Relaxed point defects in BiScO3 (R3c)

Each is one defect in a periodic cell, named by the atoms that it adds and removes. Nearby atoms may have rearranged, and its site needn't be the most stable one. Unless it was free, the lattice is the bulk crystal's, which may come from another functional.

One Bi vacancy (Bi11O36Sc12, net moment 1 μB), relaxed in r2SCAN:
59
Lattice="5.7555 -6.6459 -4.8076 -5.7555 -6.6459 -4.8076 8.6332 21.5991 4.8076" pbc="T T T"
O 1.714 -7.276 -7.994
Bi -0.009 -9.982 -7.226
Bi 2.897 -4.997 -7.23
Sc -2.923 -8.318 -6.507
Sc 2.887 -8.282 -6.443
O -2.353 -6.522 -5.681
O 3.969 -3.814 -5.66
O 3.184 -6.473 -5.641
O 4.202 0.319 -5.589
O 1.265 -4.591 -5.538
Bi 0.126 -6.468 -4.978
Bi 2.864 -1.669 -4.817
Bi 5.85 3.369 -4.829
Sc -2.879 -5.139 -4.147
Sc 3.05 -5.032 -4.12
Sc -0.032 0.026 -4.051
Sc 8.626 5.158 -4.113
Sc 5.746 -0.007 -4.043
O -0.584 1.892 -3.252
O 1.525 3.622 -3.327
O -3.219 -3.33 -3.167
O 2.395 -3.233 -3.236
O 4.4 -1.306 -3.223
O -1.358 -1.244 -3.191
O 1.756 -0.492 -3.214
O 5.352 1.822 -3.182
O 7.369 3.736 -3.179
O 4.701 4.644 -3.168
O 7.913 6.643 -2.91
O 7.507 9.667 -2.932
Bi 2.911 1.638 -2.417
Bi 5.769 6.611 -2.369
Sc 8.65 8.327 -1.86
Sc 0.052 3.263 -1.73
Sc 5.783 3.353 -1.707
Sc 2.849 8.302 -1.749
O 7.1 11.956 -0.854
O 1.446 2.153 -0.837
O 4.064 2.776 -0.8
O 0.474 5.101 -0.8
O 6.181 5.166 -0.763
O 4.215 7.037 -0.846
O 1.072 7.811 -0.778
O 3.229 10.046 -0.818
O 9.198 10.096 -0.804
O 4.004 12.665 -0.849
O 6.855 7.938 -0.722
O 12.816 12.019 -0.729
O 9.738 12.828 -0.699
Bi 5.872 9.899 -0.165
Bi 2.884 4.825 0.073
Sc 8.606 11.648 0.66
O 7.644 16.048 1.494
O 10.241 15.152 1.567
O 4.756 11.576 1.696
O 7.741 13.251 1.725
O 4.795 14.958 1.766
Bi 8.659 18.279 2.417
Bi 5.761 13.251 2.537
